Relaxed structures: R-3c Ga2O3(10-11) on Fm-3m YN(100)

2 cells of Ga2O3(10-11) on 4 of YN(100), with [1-210] along [001]; the film is strained by +4.0% and −2.0% in the plane and −0.3% along its normal. The learned potential PET-MAD placed the film on the substrate, for up to three pairs of terminations. DFT then relaxed up to 6 Å on each side of the interface, with the rest of the substrate held and the rest of the film rigid, and the same atoms of each slab alone.

The strained slab of R-3c Ga2O3(10-11) alone (36 Ga and 54 O atoms), relaxed in r2SCAN+rVV10:
90
Lattice="3.4554 3.4554 0 -6.9108 6.9108 0 0 0 32" pbc="T T F"
O 2.328 3.527 6.863
O -2.855 5.253 6.864
Ga 0.39 0.62 7.636
Ga -1.338 5.802 7.636
O 0.506 5.642 7.748
O -4.676 7.369 7.749
Ga 1.002 3.812 8.068
Ga -4.181 5.539 8.068
O -0.082 2.329 8.404
O -1.808 7.512 8.404
O -1.44 4.668 9.188
O -3.167 9.851 9.188
Ga -1.937 2.872 9.324
Ga -3.663 8.056 9.324
O 1.524 4.345 9.853
O -3.659 6.073 9.852
Ga 0.006 0.891 10.404
Ga -1.722 6.074 10.404
O 0.041 6.736 10.634
O -5.143 8.464 10.634
O -0.723 2.71 11.083
O -2.45 7.892 11.085
Ga 1.007 3.374 11.482
Ga -4.176 5.102 11.482
O 3.016 3.404 11.962
O -2.167 5.132 11.962
Ga -2.205 3.115 12.298
Ga -3.933 8.298 12.298
O 0.591 4.816 12.711
O -4.592 6.544 12.711
O 1.154 2.149 13.147
O -0.574 7.332 13.147
Ga -1.218 5.572 13.542
Ga -6.401 7.3 13.542
O -1.287 3.538 13.953
O -3.014 8.721 13.953
Ga 0.747 3.6 14.366
Ga -4.436 5.328 14.366
O 2.512 4.247 14.758
O -2.671 5.975 14.758
O -0.007 5.419 15.193
O -5.191 7.147 15.193
Ga -1.696 2.607 15.592
Ga -3.424 7.79 15.592
O 0.333 2.675 16.005
O -1.395 7.858 16.005
Ga 0.265 0.64 16.412
Ga -1.463 5.823 16.412
O -2.109 4.061 16.809
O -3.836 9.244 16.809
O 1.909 4.849 17.245
O -3.274 6.577 17.245
Ga 1.265 3.089 17.641
Ga -3.918 4.817 17.641
O -0.531 6.237 18.051
O -5.714 7.965 18.051
Ga -1.953 2.845 18.464
Ga -3.681 8.028 18.464
O -0.188 3.492 18.857
O -1.916 8.675 18.857
O 2.476 2.936 19.291
O -2.707 4.663 19.291
Ga -0.941 5.307 19.691
Ga -6.124 7.035 19.691
O 1.069 5.352 20.041
O -4.114 7.08 20.041
Ga 1.039 3.338 20.526
Ga -4.144 5.066 20.526
O 0.377 1.608 20.914
O -1.351 6.791 20.914
O -0.779 4.099 21.365
O -2.506 9.282 21.365
Ga -1.439 2.338 21.599
Ga -3.167 7.521 21.599
O 2.012 3.857 22.149
O -3.171 5.584 22.149
Ga -1.186 5.577 22.674
Ga -6.369 7.305 22.674
O 0.608 6.077 22.813
O -4.575 7.804 22.813
O -0.004 2.252 23.595
O -1.732 7.435 23.595
Ga 1.48 3.333 23.935
Ga -3.703 5.061 23.935
O -1.873 4.566 24.249
O -3.601 9.749 24.249
Ga -1.712 2.72 24.364
Ga -3.439 7.904 24.364
O 1.191 4.66 25.137
O -3.992 6.388 25.137
